Relaxed structures: Co2Pd6Ni

Films of Co2Pd6Ni with (100) faces were cut to different thicknesses. Each has the bulk's composition, and bare surfaces. Indices refer to the conventional cell of the ordered crystal (Fmmm). On the tetragonal axes of the simpler crystal in which Co and Ni aren't told apart, (100) is of the type {110}. The in-plane lattice was held at the bulk's, and all atoms relaxed.

The (100) surface of Co2Pd6Ni (Fmmm), 3.8 Å film, spin-polarized, relaxed in PBEsol:
18
Lattice="7.9466 0 0 -0.2544 7.9426 0 0 0 14.9009" pbc="T T F"
Pd 1.216 1.255 6.491
Pd 3.976 1.364 6.475
Pd 6.456 3.924 6.475
Pd 1.236 4.018 6.475
Pd 3.716 6.579 6.475
Pd 6.476 6.687 6.491
Co 6.578 1.326 6.748
Ni 3.846 3.971 6.672
Co 1.115 6.617 6.748
Ni 0 0 8.229
Co 5.215 2.645 8.152
Co 2.477 5.297 8.152
Pd 5.336 0.047 8.426
Pd 7.816 2.607 8.426
Pd 2.63 2.716 8.41
Pd 5.062 5.227 8.41
Pd -0.124 5.335 8.426
Pd 2.356 7.896 8.426

The (100) surface of Co2Pd6Ni (Fmmm), 3.8 Å film, spin-polarized, relaxed in r2SCAN:
18
Lattice="8.0389 0.0203 0 -0.237 8.0354 0 0 0 14.9009" pbc="T T F"
Pd 1.217 1.257 6.521
Pd 4.064 1.405 6.472
Pd 6.527 3.949 6.472
Pd 1.274 4.107 6.472
Pd 3.738 6.651 6.472
Pd 6.585 6.799 6.521
Co 6.671 1.345 6.645
Ni 3.901 4.028 6.619
Co 1.13 6.711 6.645
Ni 0 0 8.282
Co 5.268 2.703 8.256
Co 2.533 5.352 8.256
Pd 5.412 0.099 8.429
Pd 7.876 2.643 8.429
Pd 2.684 2.771 8.379
Pd 5.118 5.285 8.379
Pd -0.074 5.413 8.429
Pd 2.389 7.957 8.429

The (100) surface of Co2Pd6Ni (Fmmm), 5.7 Å film, spin-polarized, relaxed in PBEsol:
27
Lattice="7.9466 0 0 -0.2544 7.9426 0 0 0 16.8018" pbc="T T F"
Pd 1.154 1.191 6.469
Pd 4.039 1.431 6.469
Pd 6.391 3.86 6.469
Pd 1.301 4.083 6.469
Pd 3.653 6.511 6.469
Pd 6.538 6.751 6.469
Co 6.563 1.34 6.726
Ni 3.846 3.971 6.723
Co 1.129 6.603 6.726
Ni 0 0 8.401
Pd 5.314 0.015 8.401
Co 5.234 2.627 8.401
Pd 7.847 2.631 8.401
Pd 2.577 2.661 8.401
Pd -0.155 5.312 8.401
Co 2.458 5.316 8.401
Pd 5.115 5.282 8.401
Pd 2.378 7.927 8.401
Co 6.563 1.34 10.076
Ni 3.846 3.971 10.079
Co 1.129 6.603 10.076
Pd 1.154 1.191 10.333
Pd 4.039 1.431 10.333
Pd 6.391 3.86 10.333
Pd 1.301 4.083 10.333
Pd 3.653 6.511 10.333
Pd 6.538 6.751 10.333

The (100) surface of Co2Pd6Ni (Fmmm), 5.7 Å film, spin-polarized, relaxed in r2SCAN:
27
Lattice="8.0389 0.0203 0 -0.237 8.0354 0 0 0 16.8018" pbc="T T F"
Pd 4.12 1.468 6.44
Pd 6.466 3.891 6.44
Pd 1.335 4.165 6.44
Pd 3.682 6.588 6.44
Pd 1.157 1.195 6.452
Pd 6.645 6.861 6.452
Co 6.64 1.375 6.69
Ni 3.901 4.028 6.697
Co 1.162 6.681 6.69
Ni 0 0 8.401
Pd 2.671 0.02 8.401
Pd -0.066 2.671 8.401
Pd 2.627 2.712 8.401
Co 5.299 2.674 8.401
Pd 5.175 5.343 8.401
Co 2.503 5.382 8.401
Pd 7.868 5.385 8.401
Pd 5.131 8.036 8.401
Co 6.64 1.375 10.112
Ni 3.901 4.028 10.105
Co 1.162 6.681 10.112
Pd 1.157 1.195 10.35
Pd 4.12 1.468 10.362
Pd 6.466 3.891 10.362
Pd 1.335 4.165 10.362
Pd 3.682 6.588 10.362
Pd 6.645 6.861 10.35

The (100) surface of Co2Pd6Ni (Fmmm), 7.6 Å film, spin-polarized, relaxed in PBEsol:
36
Lattice="7.9466 0 0 -0.2544 7.9426 0 0 0 18.7028" pbc="T T F"
Pd 1.163 1.201 6.48
Pd 4.021 1.413 6.476
Pd 6.409 3.878 6.476
Pd 1.283 4.065 6.476
Pd 3.671 6.53 6.476
Pd 6.529 6.742 6.48
Co 6.561 1.342 6.693
Ni 3.846 3.971 6.684
Co 1.131 6.6 6.693
Ni 0 0 8.409
Pd 5.345 0.051 8.395
Co 5.228 2.633 8.369
Pd 7.812 2.599 8.395
Pd 2.608 2.693 8.392
Pd 5.084 5.25 8.392
Pd -0.12 5.344 8.395
Co 2.464 5.31 8.369
Pd 2.347 7.891 8.395
Pd 1.238 1.279 10.31
Co 6.565 1.338 10.333
Pd 3.98 1.373 10.308
Pd 6.448 3.92 10.308
Pd 1.245 4.022 10.308
Ni 3.846 3.971 10.294
Co 1.127 6.604 10.333
Pd 3.712 6.57 10.308
Pd 6.454 6.664 10.31
Ni 0 0 12.019
Co 5.232 2.629 12.01
Co 2.46 5.313 12.01
Pd 5.384 0.093 12.226
Pd 7.771 2.559 12.226
Pd 2.683 2.771 12.223
Pd 5.009 5.172 12.223
Pd -0.079 5.384 12.226
Pd 2.308 7.849 12.226

The (100) surface of Co2Pd6Ni (Fmmm), 7.6 Å film, spin-polarized, relaxed in r2SCAN:
36
Lattice="8.0389 0.0203 0 -0.237 8.0354 0 0 0 18.7028" pbc="T T F"
Pd 4.126 1.455 6.436
Pd 6.479 3.885 6.436
Pd 1.323 4.171 6.436
Pd 3.676 6.6 6.436
Pd 1.197 1.236 6.462
Pd 6.605 6.82 6.462
Co 6.684 1.333 6.62
Ni 3.901 4.028 6.633
Co 1.118 6.723 6.62
Ni 0 0 8.422
Pd 5.403 0.059 8.385
Pd 2.655 2.741 8.362
Co 5.283 2.689 8.414
Pd 7.916 2.654 8.385
Pd 5.147 5.315 8.362
Pd -0.114 5.402 8.385
Co 2.519 5.366 8.414
Pd 2.399 7.997 8.385
Pd 1.246 1.287 10.341
Pd 4.024 1.394 10.318
Co 6.657 1.359 10.288
Ni 3.901 4.028 10.28
Pd 6.537 3.989 10.318
Pd 1.265 4.066 10.318
Co 1.145 6.697 10.288
Pd 3.778 6.661 10.318
Pd 6.556 6.769 10.341
Ni 0 0 12.07
Co 5.256 2.716 12.083
Co 2.546 5.34 12.083
Pd 2.704 2.792 12.24
Pd 5.098 5.263 12.24
Pd 5.461 0.163 12.267
Pd 7.814 2.593 12.267
Pd -0.012 5.463 12.267
Pd 2.341 7.893 12.267
